Relaxed point defects in ZnMgAl2Ga2Te2Se6 (C2)

Each is one defect in a periodic cell, named by the atoms that it adds and removes. Nearby atoms may have rearranged, and its site needn't be the most stable one. Unless it was free, the lattice is the bulk crystal's, which may come from another functional.

Te in place of one Zn atom (Al8Ga8Mg4Se24Te9Zn3, charge +2), relaxed in r2SCAN+rVV10:
56
Lattice="-8.2416 0 7.9882 -8.1988 0 -8.0595 -0.0214 -11.0588 8.0238" pbc="T T T"
Se -8.279 -1.411 -5.481
Mg -8.193 -5.335 -4.047
Ga -6.146 -2.583 -2.094
Se -12.228 -1.342 -2.125
Se -8.233 -1.294 -2.058
Se -8.099 -6.892 -1.989
Se -4.059 -1.347 -2.013
Te -10.244 -3.883 -0.24
Zn -12.306 -5.446 -0.051
Al -12.232 -0.103 -0.094
Al -8.222 -5.501 -0.047
Zn -4.104 -5.402 -0.004
Al -4.194 -0.106 0.006
Te -6.201 -3.883 0.149
Se -8.336 -6.893 1.891
Se -12.391 -1.349 1.921
Ga -6.248 -8.061 2.042
Se -4.116 -6.89 2.017
Se -12.307 -6.818 2.029
Ga -10.307 -2.59 2.01
Se -8.2 -1.327 1.994
Se -4.228 -1.336 2.037
Ga -2.194 -2.631 2.202
Se -6.025 -4.055 3.845
Se -14.281 -3.928 3.889
Mg -4.131 -10.819 3.984
Mg -12.349 -10.728 3.953
Se -6.293 -9.402 4.029
Se -10.181 -9.328 3.972
Al -4.119 -5.495 3.998
Al -12.347 -5.353 3.968
Mg -8.265 -5.342 3.952
Se -10.412 -3.924 4.028
Se -2.224 -4.042 4.129
Al -8.279 -10.749 4.191
Se -8.193 -1.41 5.421
Ga -6.062 -2.645 5.772
Ga -1.978 -8.074 5.915
Se -12.365 -6.796 5.938
Ga -10.267 -8.026 5.994
Se -4.106 -6.913 5.965
Se -8.175 -6.825 6.04
Te -14.352 -9.49 7.734
Te -6.125 -9.419 7.806
Te -10.257 -3.774 7.857
Zn -8.218 -11.022 7.998
Al -8.249 -5.441 7.978
Te -8.19 -0.412 7.987
Te -6.213 -3.818 8.089
Te -2.065 -9.55 8.202
Te -10.331 -9.438 8.17
Se -8.309 -6.82 9.918
Ga -6.212 -8.013 9.993
Al -8.213 -10.762 11.772
Se -10.2 -9.414 11.919
Se -6.322 -9.335 12.005

Te in place of one Zn atom (Al8Ga8Mg4Se24Te9Zn3, charge +1, atomic moments summing to 0.6 μB), relaxed in r2SCAN+rVV10:
56
Lattice="-8.2416 0 7.9882 -8.1988 0 -8.0595 -0.0214 -11.0588 8.0238" pbc="T T T"
Se -8.251 -1.485 -5.423
Mg -8.204 -5.297 -4.04
Ga -6.134 -2.528 -2.074
Se -12.218 -1.324 -2.114
Se -8.129 -6.869 -2.011
Se -8.243 -1.278 -2.028
Se -4.048 -1.302 -2.006
Te -10.254 -3.9 -0.236
Zn -12.289 -5.526 -0.081
Al -8.213 -5.5 -0.061
Al -12.277 -0.047 -0.1
Zn -4.099 -5.403 -0.009
Te -6.193 -3.874 0.143
Se -8.337 -6.856 1.903
Se -12.409 -1.331 1.902
Ga -6.282 -8.084 2.026
Se -4.135 -6.918 1.991
Ga -10.326 -2.58 1.998
Se -8.223 -1.318 1.99
Se -4.217 -1.293 1.993
Se -12.32 -6.814 2.057
Ga -2.199 -2.598 2.202
Se -6.008 -4.052 3.812
Mg -12.348 -10.737 3.939
Se -14.279 -3.905 3.923
Mg -4.115 -10.809 3.972
Se -6.301 -9.41 4.026
Se -10.175 -9.341 3.955
Al -4.13 -5.517 3.966
Al -12.361 -5.342 3.977
Mg -8.263 -5.301 3.954
Se -10.429 -3.908 4.023
Se -2.256 -4.043 4.108
Al -8.28 -10.769 4.187
Se -8.148 -1.464 5.428
Ga -6.027 -2.666 5.757
Se -4.127 -6.925 5.919
Se -12.373 -6.793 5.934
Ga -2.005 -8.114 5.983
Ga -10.281 -8.035 5.976
Se -8.201 -6.814 6.024
Te -14.43 -9.512 7.739
Te -6.165 -9.401 7.816
Te -10.241 -3.775 7.864
Zn -8.236 -10.984 8.016
Al -4.15 -11.04 8.009
Al -8.24 -5.455 7.98
Te -7.969 -0.659 8.023
Te -6.159 -3.903 8.058
Te -10.343 -9.42 8.165
Te -2.101 -9.442 8.225
Se -8.308 -6.806 9.936
Ga -6.218 -8.022 10.008
Al -8.22 -10.787 11.809
Se -10.183 -9.416 11.935
Se -6.325 -9.353 12.019

Te in place of one Ga atom (Al8Ga7Mg4Se24Te9Zn4, charge +1), loosely relaxed in r2SCAN+rVV10:
56
Lattice="-8.2416 0 7.9882 -8.1988 0 -8.0595 -0.0214 -11.0588 8.0238" pbc="T T T"
Se -8.167 -1.309 -5.945
Mg -8.207 -5.302 -4.08
Ga -6.152 -2.602 -2.065
Se -12.272 -1.354 -2.054
Se -8.277 -1.402 -2.067
Se -8.173 -6.878 -2.046
Se -4.041 -1.424 -1.949
Te -10.308 -3.922 -0.213
Al -8.262 -5.497 -0.112
Al -12.305 -0.02 -0.087
Zn -8.244 0.001 -0.014
Al -4.133 -0.038 -0.012
Te -6.195 -3.949 0.157
Se -8.507 -6.82 1.895
Se -12.434 -1.322 1.906
Se -3.714 -6.617 2.022
Ga -10.341 -2.557 1.999
Ga -2.061 -2.566 2.032
Se -4.162 -1.367 1.964
Te -6.103 -8.033 2.129
Se -12.328 -6.86 2.054
Se -8.237 -1.336 2.079
Mg -12.346 -10.843 3.937
Se -10.161 -9.471 3.914
Al -12.352 -5.352 3.94
Se -14.282 -3.914 3.902
Se -6.034 -3.931 3.93
Mg -8.257 -5.254 3.994
Al -4.021 -5.264 4.01
Se -10.439 -3.895 4.005
Al -8.305 -10.993 4.058
Mg -4.09 -10.934 4.056
Se -2.116 -3.819 4.097
Se -6.338 -9.651 4.345
Ga -10.253 -8.108 5.907
Ga -2.061 -8.112 5.941
Se -12.334 -6.831 5.851
Se -4.131 -6.826 5.853
Ga -6.156 -2.593 5.943
Se -8.232 -1.306 5.893
Se -8.172 -6.873 5.984
Te -14.418 -9.469 7.625
Te -10.187 -3.853 7.765
Te -6.182 -9.477 7.854
Zn -12.278 -5.391 7.856
Zn -0.092 -11.054 8.038
Al -8.226 -5.55 7.977
Zn -4.16 -5.548 7.999
Te -10.334 -9.438 8.143
Te -2.141 -9.45 8.172
Te -6.204 -3.931 8.167
Se -8.308 -6.89 9.955
Ga -6.22 -8.108 10.065
Se -10.21 -9.474 11.937
Al -8.267 -10.898 11.997
Se -6.33 -9.468 12.073

Te in place of one Al atom (Al7Ga8Mg4Se24Te9Zn4, charge +3), relaxed in r2SCAN+rVV10:
56
Lattice="-8.2416 0 7.9882 -8.1988 0 -8.0595 -0.0214 -11.0588 8.0238" pbc="T T T"
Se -8.217 -1.321 -5.955
Mg -8.208 -5.286 -4.142
Se -8.127 -6.959 -2.081
Ga -6.032 -2.402 -2.056
Se -8.164 -1.264 -2.111
Se -3.903 -1.304 -2.073
Se -12.246 -1.52 -1.854
Te -10.507 -3.586 -0.473
Te -8.202 -5.334 -0.064
Te -5.912 -3.553 0.41
Se -4.201 -1.521 1.757
Se -8.266 -6.929 1.94
Ga -2.01 -2.686 1.939
Ga -6.091 -8.169 1.963
Ga -10.405 -2.431 1.989
Se -12.526 -1.312 1.987
Se -12.282 -6.814 2.068
Se -4.084 -6.832 2.076
Se -8.277 -1.286 2.068
Se -10.268 -9.54 3.939
Se -10.4 -3.92 3.875
Al -8.262 -10.881 3.968
Mg -4.14 -10.727 3.99
Se -6.359 -9.385 4.015
Al -4.121 -5.379 4.005
Al -12.346 -5.329 3.97
Mg -8.245 -5.294 4.042
Se -6.059 -3.939 4.014
Se -2.193 -3.928 3.992
Se -14.291 -3.912 4.061
Ga -10.365 -8.133 5.929
Se -12.418 -6.796 5.889
Se -4.128 -6.826 5.936
Se -8.239 -1.314 5.906
Ga -2.113 -8.16 6.013
Se -8.229 -6.977 5.963
Ga -6.237 -2.671 6.057
Te -14.402 -9.462 7.721
Te -10.183 -3.969 7.695
Te -6.149 -9.437 7.801
Al -4.112 -11.027 7.904
Zn -0.035 -11.051 8.033
Zn -8.247 -10.978 8.006
Al -8.245 -5.691 7.975
Zn -12.262 -5.49 7.982
Zn -4.203 -5.504 8.024
Al -12.379 -11.046 8.052
Te -10.351 -9.445 8.17
Te -2.09 -9.44 8.258
Te -6.296 -3.988 8.269
Ga -6.143 -8.132 10.046
Se -8.274 -6.974 9.989
Mg -4.167 -11.05 12.024
Al -8.242 -10.889 12.02
Se -10.152 -9.41 11.968
Se -6.256 -9.518 12.053

Te in place of one Al atom (Al7Ga8Mg4Se24Te9Zn4, charge +1), relaxed in r2SCAN+rVV10:
56
Lattice="-8.2416 0 7.9882 -8.1988 0 -8.0595 -0.0214 -11.0588 8.0238" pbc="T T T"
Se -8.211 -1.295 -5.978
Mg -8.244 -5.144 -4.255
Se -8.173 -6.97 -2.525
Ga -6.12 -2.509 -2.057
Se -8.225 -1.31 -2.095
Se -12.251 -1.357 -1.954
Se -3.996 -1.359 -1.948
Te -10.284 -3.881 -0.3
Zn -8.237 -10.969 -0.029
Te -8.182 -5.792 -0.041
Te -6.118 -3.818 0.244
Se -12.422 -1.385 1.865
Se -4.183 -1.346 1.854
Ga -2.086 -2.556 1.961
Ga -10.306 -2.533 1.997
Se -8.214 -1.321 2.047
Se -12.32 -6.831 2.083
Se -4.133 -6.826 2.128
Ga -6.199 -8.132 2.196
Se -8.309 -6.98 2.434
Se -10.207 -9.521 3.925
Se -14.263 -3.861 3.948
Mg -12.349 -10.951 3.952
Mg -4.13 -10.962 3.98
Al -8.246 -10.915 3.99
Al -12.341 -5.32 3.966
Al -4.126 -5.302 3.994
Se -10.418 -3.867 3.99
Se -6.038 -3.83 3.977
Se -2.222 -3.823 4.008
Se -6.266 -9.562 4.126
Mg -8.204 -5.168 4.182
Ga -2.075 -8.114 5.785
Ga -10.297 -8.113 5.896
Se -12.376 -6.819 5.857
Se -4.139 -6.815 5.868
Se -8.237 -1.284 5.921
Se -8.182 -6.932 6.016
Ga -6.158 -2.543 6.012
Te -6.163 -9.406 7.825
Te -10.246 -3.965 7.774
Te -14.419 -9.356 7.87
Al -12.378 -10.991 7.99
Zn -8.249 -10.982 8
Al -4.104 -10.967 7.97
Al -8.237 -5.619 7.983
Zn -4.162 -5.558 8.007
Zn -12.321 -5.54 7.986
Te -10.334 -9.408 8.145
Te -2.073 -9.32 8.109
Te -6.227 -3.964 8.185
Se -8.298 -6.913 9.961
Ga -6.201 -8.122 10.082
Se -10.231 -9.561 11.859
Al -8.246 -10.91 11.997
Se -6.285 -9.522 12.056

Te in place of one Al atom (Al7Ga8Mg4Se24Te9Zn4, charge +2, atomic moments summing to 0.6 μB), relaxed in r2SCAN+rVV10:
56
Lattice="-8.2416 0 7.9882 -8.1988 0 -8.0595 -0.0214 -11.0588 8.0238" pbc="T T T"
Se -8.2 -1.305 -5.953
Mg -8.23 -5.261 -4.168
Se -8.121 -7.044 -2.279
Ga -6.096 -2.457 -2.082
Se -8.211 -1.282 -2.109
Se -12.257 -1.406 -1.96
Se -3.968 -1.34 -2.007
Te -10.381 -3.735 -0.349
Zn -8.23 -11.031 -0.029
Te -8.189 -5.522 -0.046
Te -6.027 -3.678 0.304
Se -12.463 -1.353 1.916
Se -4.176 -1.397 1.865
Ga -2.052 -2.597 1.993
Ga -10.346 -2.484 2.023
Ga -6.143 -8.185 2.071
Se -12.313 -6.828 2.071
Se -4.13 -6.83 2.096
Se -8.238 -1.303 2.06
Se -8.315 -7.008 2.16
Se -10.203 -9.475 3.919
Mg -12.344 -10.932 3.956
Al -8.245 -10.884 3.981
Mg -4.133 -10.851 3.982
Al -12.35 -5.329 3.966
Al -4.124 -5.342 3.998
Se -14.293 -3.904 3.988
Se -10.407 -3.907 3.955
Se -6.057 -3.901 3.974
Se -2.198 -3.896 4.023
Se -6.299 -9.466 4.093
Mg -8.227 -5.258 4.093
Ga -2.102 -8.165 5.906
Ga -10.314 -8.113 5.927
Se -12.387 -6.808 5.875
Se -4.119 -6.817 5.908
Se -8.244 -1.299 5.898
Se -8.196 -6.938 6.004
Ga -6.188 -2.589 5.996
Te -14.409 -9.427 7.786
Te -6.154 -9.433 7.801
Te -10.231 -3.941 7.764
Al -12.376 -11.035 7.993
Zn -8.249 -10.981 8.003
Al -4.116 -11.022 7.961
Al -8.239 -5.614 7.982
Zn -12.303 -5.509 7.982
Zn -4.178 -5.525 8.021
Te -10.346 -9.434 8.158
Te -2.087 -9.413 8.179
Te -6.246 -3.947 8.208
Ga -6.183 -8.133 10.047
Se -8.286 -6.934 9.96
Se -10.2 -9.479 11.895
Al -8.248 -10.891 12.004
Se -6.291 -9.484 12.061

Mg in place of one Se atom (Al8Ga8Mg5Se23Te8Zn4, charge +2), loosely relaxed in r2SCAN+rVV10:
56
Lattice="-8.2416 0 7.9882 -8.1988 0 -8.0595 -0.0214 -11.0588 8.0238" pbc="T T T"
Se -8.195 -1.289 -5.914
Mg -8.246 -5.232 -4.12
Se -8.2 -6.879 -2.128
Ga -6.13 -2.537 -2.064
Se -8.222 -1.311 -2.144
Se -12.372 -1.4 -2.045
Se -4.061 -1.304 -1.996
Te -10.341 -3.884 -0.254
Al -8.322 -5.584 -0.164
Zn -8.3 -0.042 -0.051
Zn -8.202 -11.039 -0.007
Zn -4.114 -5.504 -0.018
Zn -12.338 -5.517 0.097
Te -6.253 -3.983 0.129
Ga -6.273 -7.959 1.923
Se -8.336 -6.696 1.949
Se -12.641 -1.31 1.851
Ga -10.591 -2.537 1.991
Ga -2.091 -2.547 1.988
Se -4.177 -1.293 1.987
Se -12.364 -6.912 2.133
Se -4.105 -6.866 2.066
Se -8.356 -1.421 2.104
Mg -8.022 -4.16 2.649
Al -4.058 -5.384 3.942
Se -10.362 -3.9 3.941
Al -8.284 -10.832 4.009
Mg -4.177 -10.827 3.969
Mg -12.262 -10.749 4.017
Se -6.347 -9.302 4.011
Al -12.263 -5.377 4.019
Se -14.232 -3.961 3.988
Se -2.241 -3.85 4.023
Se -10.072 -9.287 4.141
Se -6.27 -4.556 4.458
Mg -6.602 -7.292 5.799
Se -12.145 -6.852 5.925
Se -3.994 -6.812 5.939
Se -8.278 -1.38 5.95
Ga -1.983 -8.252 5.983
Ga -6.229 -2.674 6.107
Ga -9.872 -7.827 6.195
Te -14.449 -9.36 7.734
Te -10.294 -3.938 7.745
Al -12.443 -11.022 7.897
Te -6.251 -9.434 7.883
Al -8.472 -5.833 7.874
Al -4.124 -11.031 8.003
Te -10.347 -9.511 8.215
Te -2.089 -9.441 8.264
Te -6.39 -4.174 8.25
Se -8.419 -6.942 10.011
Ga -6.3 -8.078 10.147
Se -10.195 -9.545 11.963
Al -8.252 -10.973 12.059
Se -6.341 -9.52 12.072

Mg in place of one Se atom (Al8Ga8Mg5Se23Te8Zn4, charge +4), loosely relaxed in r2SCAN+rVV10:
56
Lattice="-8.2416 0 7.9882 -8.1988 0 -8.0595 -0.0214 -11.0588 8.0238" pbc="T T T"
Se -8.222 -1.304 -5.971
Mg -8.134 -5.191 -3.897
Se -8.25 -1.378 -2.102
Se -8.176 -6.891 -2.008
Ga -6.129 -2.57 -2.031
Se -4.055 -1.35 -1.966
Se -12.349 -1.306 -2.027
Te -10.292 -3.887 -0.237
Al -8.276 -5.518 -0.059
Zn -12.371 -5.465 -0.011
Al -12.476 -0.056 -0.019
Zn -8.132 -0.049 -0.041
Te -6.207 -3.959 0.21
Se -12.442 -1.357 1.932
Ga -6.889 -8.511 1.994
Se -12.283 -6.847 2.005
Se -8.451 -6.772 1.977
Ga -10.337 -2.564 1.999
Ga -2.151 -2.464 1.999
Se -4.258 -1.333 1.952
Se -8.248 -1.309 2.064
Al -12.335 -5.3 3.85
Mg -12.408 -10.822 3.943
Se -10.21 -9.477 3.858
Se -14.249 -3.84 3.908
Se -6.049 -3.797 3.941
Al -8.33 -10.966 4.023
Mg -4.318 -10.931 4.009
Mg -8.215 -5.226 4.028
Se -10.413 -3.874 4.011
Se -2.102 -3.855 3.991
Se -6.428 -9.443 4.09
Al -4.082 -4.835 4.654
Ga -10.267 -7.996 5.735
Se -12.411 -6.873 5.703
Se -4.22 -6.82 5.89
Se -8.349 -1.286 5.893
Se -8.165 -6.874 5.996
Ga -6.255 -2.474 5.981
Ga -2.093 -8.005 6.099
Zn -12.382 -5.184 7.369
Te -14.427 -9.381 7.73
Te -6.197 -9.417 7.782
Te -10.261 -3.872 7.799
Te -10.362 -9.577 7.862
Al -8.241 -5.451 7.891
Al -4.179 -11.051 8.008
Zn -0.111 -11.018 8.01
Te -2.164 -9.422 8.238
Te -6.237 -3.858 8.17
Ga -6.104 -8.165 10.029
Se -8.089 -6.658 9.996
Mg -9.976 -8.234 10.097
Al -8.224 -10.929 11.997
Se -10.307 -9.568 12.149
Se -6.38 -9.406 12.069

Mg in place of one Se atom (Al8Ga8Mg5Se23Te8Zn4, charge -2), relaxed in r2SCAN+rVV10:
56
Lattice="-8.2416 0 7.9882 -8.1988 0 -8.0595 -0.0214 -11.0588 8.0238" pbc="T T T"
Se -8.242 -1.283 -5.951
Mg -8.25 -5.141 -4.011
Se -8.297 -1.373 -2.087
Se -8.202 -6.8 -2.041
Ga -6.133 -2.543 -2.033
Se -12.26 -1.399 -2.048
Se -4.066 -1.264 -2.033
Te -10.259 -3.986 -0.153
Al -12.459 -0.022 -0.109
Al -8.161 -5.564 0.034
Te -6.148 -3.941 0.13
Zn -4.351 -5.998 0.348
Ga -5.449 -8.007 1.858
Se -7.891 -6.978 1.901
Se -12.393 -1.288 1.925
Se -4.21 -1.274 1.944
Se -12.409 -6.84 2.031
Ga -10.323 -2.557 2.003
Ga -2.111 -2.554 2.052
Se -8.236 -1.28 2.054
Mg -8.103 -5.378 3.849
Se -10.257 -9.477 3.918
Al -3.77 -5.494 3.864
Al -12.335 -5.332 3.914
Se -5.891 -4.059 3.914
Se -14.253 -3.86 3.904
Al -8.288 -10.9 4.044
Mg -12.431 -10.828 3.992
Mg -4.359 -10.696 3.954
Se -10.34 -3.97 3.959
Se -6.505 -9.452 4.156
Se -2.126 -3.658 4.183
Ga -10.354 -8.013 5.824
Se -12.401 -6.79 5.762
Ga -6.138 -2.654 5.844
Se -8.269 -1.401 5.832
Ga -2.093 -8.023 6.034
Se -8.254 -6.816 6.011
Se -4.138 -6.774 5.971
Te -14.443 -9.5 7.645
Te -6.213 -9.382 7.775
Al -8.384 -5.42 7.94
Te -10.503 -3.975 7.884
Zn -8.227 -0.028 7.95
Zn -8.234 -11.029 7.964
Al -4.155 -11.008 7.985
Zn -4.201 -5.495 8.036
Te -10.399 -9.438 8.051
Te -6.286 -3.893 8.138
Te -2.077 -9.453 8.194
Ga -6.288 -8.129 10.037
Se -8.365 -6.753 9.978
Mg -11.115 -7.456 10.166
Al -8.297 -10.905 12.006
Se -10.273 -9.45 12.013
Se -6.413 -9.413 12.076

Mg in place of one Se atom (Al8Ga8Mg5Se23Te8Zn4, charge -4), loosely relaxed in r2SCAN+rVV10:
56
Lattice="-8.2416 0 7.9882 -8.1988 0 -8.0595 -0.0214 -11.0588 8.0238" pbc="T T T"
Se -8.116 -1.263 -6.014
Mg -10.244 -2.845 -2.679
Ga -6.117 -2.657 -2.178
Se -8.135 -1.21 -2.163
Se -8.177 -6.847 -2.118
Se -4.108 -1.298 -2.091
Se -12.196 -1.084 -2.084
Al -8.141 -5.599 -0.108
Te -10.263 -4.029 -0.063
Te -6.166 -3.934 0.086
Se -4.423 -1.262 1.807
Ga -6.212 -8.13 1.906
Se -8.33 -6.917 1.856
Se -12.409 -1.279 1.895
Se -4.125 -6.992 1.995
Se -12.343 -6.922 2.092
Ga -10.319 -2.488 2.077
Se -8.227 -1.291 2.061
Ga -2.632 -3.213 2.886
Se -6.15 -4.13 3.66
Al -8.169 -10.871 3.779
Al -3.735 -5.255 3.821
Se -14.418 -4.028 3.848
Se -10.147 -9.449 3.91
Al -12.429 -5.348 3.931
Mg -8.301 -5.303 3.905
Mg -4.156 -10.738 3.958
Se -6.321 -9.345 4.011
Mg -0.57 -5.083 3.993
Se -10.49 -3.917 4.031
Ga -4.789 -3.607 5.591
Se -8.156 -1.374 5.834
Ga -10.279 -8.097 5.898
Se -4.126 -6.948 5.85
Se -12.355 -6.805 5.864
Ga -2.053 -8.125 5.988
Se -8.262 -6.776 5.993
Te -14.43 -9.448 7.678
Te -6.236 -9.302 7.745
Al -4.248 -11.024 7.945
Te -6.106 -3.926 7.929
Zn -8.231 -0.129 7.899
Zn -8.226 -10.976 8.022
Al -12.334 -10.946 7.96
Zn -4.208 -5.714 7.983
Zn -12.232 -5.516 8.025
Al -8.257 -5.399 7.969
Te -2.11 -9.54 8.136
Te -10.282 -9.372 8.174
Te -10.273 -3.81 8.206
Ga -6.31 -8.064 10.04
Se -8.295 -6.727 9.956
Mg -4.161 -10.828 11.802
Se -10.177 -9.434 11.93
Se -6.356 -9.433 12.011
Al -8.278 -10.934 12.114

Mg in place of one Se atom (Al8Ga8Mg5Se23Te8Zn4, charge +3, atomic moments summing to 0.6 μB), relaxed in r2SCAN+rVV10:
56
Lattice="-8.2416 0 7.9882 -8.1988 0 -8.0595 -0.0214 -11.0588 8.0238" pbc="T T T"
Se -8.204 -1.267 -5.896
Mg -8.249 -5.24 -4.127
Se -8.194 -6.89 -2.139
Ga -6.13 -2.571 -2.051
Se -8.221 -1.346 -2.133
Se -12.362 -1.406 -2.025
Se -4.073 -1.321 -1.986
Al -8.33 -5.601 -0.164
Te -10.337 -3.898 -0.248
Al -12.499 0 -0.092
Zn -8.205 -11.051 -0.011
Zn -4.125 -5.491 -0.009
Zn -8.188 -0.095 -0.033
Zn -12.302 -5.558 0.096
Te -6.269 -4 0.151
Ga -6.285 -7.943 1.915
Se -12.633 -1.309 1.893
Se -4.089 -6.896 2.043
Se -8.364 -6.712 1.954
Ga -10.581 -2.546 1.989
Ga -2.106 -2.518 2.006
Se -4.205 -1.282 1.986
Se -12.355 -6.928 2.146
Se -8.339 -1.429 2.098
Mg -8.018 -4.18 2.66
Al -4.04 -5.389 3.915
Se -10.362 -3.904 3.943
Mg -12.338 -10.775 4.024
Al -8.269 -10.84 4.045
Mg -4.205 -10.823 4.006
Se -6.366 -9.283 4.005
Al -12.28 -5.357 4.004
Se -14.248 -3.954 3.975
Se -2.234 -3.848 4.022
Se -10.119 -9.353 4.371
Se -6.251 -4.562 4.449
Mg -6.522 -7.257 5.768
Ga -1.962 -8.265 5.936
Se -12.168 -6.825 5.923
Se -3.952 -6.811 5.911
Se -8.282 -1.397 5.952
Ga -9.815 -7.523 6.15
Ga -6.228 -2.678 6.094
Te -14.457 -9.361 7.74
Te -10.318 -3.897 7.761
Te -6.234 -9.404 7.895
Al -4.125 -11.031 7.999
Te -10.307 -9.563 7.971
Al -8.479 -5.73 7.957
Te -2.083 -9.449 8.243
Te -6.353 -4.193 8.217
Se -8.471 -6.975 9.998
Ga -6.31 -8.058 10.15
Se -10.202 -9.578 11.9
Al -8.251 -10.995 12.056
Se -6.372 -9.505 12.065

Mg in place of one Se atom (Al8Ga8Mg5Se23Te8Zn4, charge +1, atomic moments summing to 0.5 μB), relaxed in r2SCAN+rVV10:
56
Lattice="-8.2416 0 7.9882 -8.1988 0 -8.0595 -0.0214 -11.0588 8.0238" pbc="T T T"
Se -8.189 -1.341 -5.938
Mg -8.243 -5.26 -4.072
Se -8.254 -6.897 -2.084
Se -8.224 -1.322 -2.146
Ga -6.134 -2.552 -2.048
Se -12.341 -1.362 -2.017
Se -4.051 -1.329 -2.003
Te -10.303 -3.873 -0.243
Al -8.31 -5.588 -0.127
Zn -8.23 -11.032 0.008
Zn -8.342 -0.035 -0.049
Al -4.111 -0.027 -0.011
Zn -12.361 -5.462 0.063
Te -6.205 -4.031 0.126
Se -4.185 -1.422 1.939
Se -12.594 -1.219 1.892
Ga -6.284 -7.966 1.966
Se -8.338 -6.679 1.994
Ga -2.066 -2.631 1.96
Ga -10.596 -2.519 2.005
Se -12.357 -6.884 2.095
Se -4.127 -6.854 2.097
Se -8.368 -1.404 2.114
Mg -8.025 -4.135 2.676
Mg -12.322 -10.878 3.949
Se -10.196 -9.462 3.933
Se -10.377 -3.893 3.946
Al -8.337 -10.884 3.964
Mg -4.199 -10.776 4.02
Se -6.411 -9.323 4.034
Al -12.272 -5.391 4.013
Al -4.103 -5.369 3.977
Se -14.243 -3.97 4.004
Se -2.241 -3.878 4.038
Se -6.27 -4.446 4.483
Ga -9.777 -7.884 5.907
Mg -6.88 -7.343 5.893
Se -12.129 -6.892 5.867
Se -8.283 -1.344 5.95
Ga -2.079 -8.218 5.988
Se -4.123 -6.819 5.953
Ga -6.204 -2.603 6.133
Te -10.185 -4.032 7.744
Te -14.466 -9.355 7.764
Al -12.404 -10.959 7.912
Te -6.248 -9.498 7.926
Al -8.112 -5.712 7.93
Zn -12.277 -5.566 7.925
Te -10.328 -9.44 8.101
Te -2.128 -9.449 8.25
Te -6.229 -3.895 8.377
Se -8.349 -6.903 10.022
Ga -6.274 -8.086 10.161
Se -10.217 -9.498 11.95
Al -8.277 -10.94 12.063
Se -6.333 -9.536 12.087

Mg in place of one Se atom (Al8Ga8Mg5Se23Te8Zn4, charge -1, atomic moments summing to 0.5 μB), relaxed in r2SCAN+rVV10:
56
Lattice="-8.2416 0 7.9882 -8.1988 0 -8.0595 -0.0214 -11.0588 8.0238" pbc="T T T"
Se -8.228 -1.287 -5.971
Mg -8.247 -5.161 -4.011
Se -8.218 -1.281 -2.119
Se -8.209 -6.826 -2.046
Ga -6.13 -2.565 -2.03
Se -12.271 -1.393 -2.046
Se -4.043 -1.329 -1.976
Te -10.294 -3.938 -0.185
Al -12.465 -0.036 -0.096
Al -8.243 -5.551 -0.006
Zn -12.396 -5.497 -0.01
Te -6.211 -3.943 0.165
Zn -4.346 -5.866 0.275
Ga -5.643 -7.879 1.746
Se -8.042 -6.954 1.875
Se -12.397 -1.319 1.927
Ga -10.328 -2.577 2.009
Se -8.246 -1.29 2.05
Se -4.205 -1.298 1.966
Se -12.395 -6.839 2.065
Ga -2.103 -2.552 2.086
Se -10.21 -9.462 3.932
Se -6.351 -9.399 3.934
Al -3.756 -5.457 3.905
Mg -8.114 -5.367 3.858
Se -5.888 -4.065 3.916
Se -14.253 -3.874 3.918
Mg -12.396 -10.825 3.991
Al -8.205 -10.839 3.973
Mg -4.294 -10.824 4.018
Al -12.334 -5.334 3.956
Se -10.344 -3.969 3.983
Se -2.099 -3.648 4.216
Se -12.399 -6.816 5.816
Ga -6.146 -2.65 5.844
Se -8.28 -1.398 5.823
Ga -10.333 -8.033 5.858
Ga -2.106 -8.039 6.043
Se -8.234 -6.844 6
Se -4.143 -6.782 5.975
Te -14.458 -9.516 7.643
Te -6.193 -9.391 7.778
Al -8.35 -5.462 7.938
Te -10.499 -4.035 7.929
Zn -8.253 -0.034 7.935
Zn -8.229 -11.006 7.991
Al -4.154 -11.027 8.014
Te -10.414 -9.444 8.087
Te -6.29 -3.895 8.139
Te -2.089 -9.462 8.204
Ga -6.271 -8.116 10.033
Se -8.354 -6.774 9.978
Mg -11.137 -7.439 10.193
Al -8.299 -10.904 11.987
Se -10.292 -9.452 12.005
Se -6.401 -9.431 12.042

Mg in place of one Se atom (Al8Ga8Mg5Se23Te8Zn4, charge -3, atomic moments summing to 0.4 μB), loosely relaxed in r2SCAN+rVV10:
56
Lattice="-8.2416 0 7.9882 -8.1988 0 -8.0595 -0.0214 -11.0588 8.0238" pbc="T T T"
Se -8.122 -1.2 -6.049
Mg -10.367 -2.984 -2.819
Ga -6.161 -2.675 -2.199
Se -8.224 -1.271 -2.21
Se -8.194 -6.889 -2.096
Se -4.125 -1.344 -2.09
Se -12.194 -1.116 -2.12
Al -8.175 -5.606 -0.102
Te -10.293 -4.049 -0.107
Al -4.197 -0.004 -0.094
Zn -4.035 -5.502 0.089
Te -6.202 -3.928 0.079
Ga -6.186 -8.099 1.943
Se -8.313 -6.901 1.885
Se -12.407 -1.299 1.869
Se -4.276 -1.272 1.857
Ga -10.333 -2.533 2.048
Se -8.249 -1.318 2.05
Se -12.363 -6.957 2.104
Se -4.094 -6.951 2.056
Ga -2.082 -2.525 2.635
Se -6.002 -4.12 3.634
Al -8.204 -10.833 3.839
Se -14.42 -4.051 3.831
Se -10.164 -9.414 3.908
Al -12.417 -5.365 3.93
Mg -8.205 -5.256 3.906
Mg -4.161 -10.785 3.951
Se -6.315 -9.371 4.02
Al -3.686 -5.282 4.015
Mg -0.556 -5.183 3.994
Se -10.463 -3.941 4.01
Ga -4.861 -3.614 5.708
Se -8.167 -1.403 5.805
Ga -10.277 -8.051 5.904
Se -4.172 -6.952 5.895
Se -12.351 -6.767 5.901
Ga -2.084 -8.129 5.987
Se -8.24 -6.759 5.998
Te -14.421 -9.449 7.709
Te -6.248 -9.401 7.775
Zn -8.261 -0.076 7.787
Al -12.337 -10.979 7.923
Zn -8.284 -11.031 7.993
Zn -4.243 -5.704 8.025
Al -8.272 -5.422 7.994
Te -6.158 -3.929 8.042
Te -2.122 -9.534 8.14
Te -10.299 -9.388 8.143
Te -10.286 -3.811 8.156
Ga -6.328 -8.095 10.046
Se -8.347 -6.794 9.952
Mg -4.2 -10.767 11.852
Se -10.211 -9.445 11.937
Se -6.404 -9.445 12.019
Al -8.317 -10.957 12.087
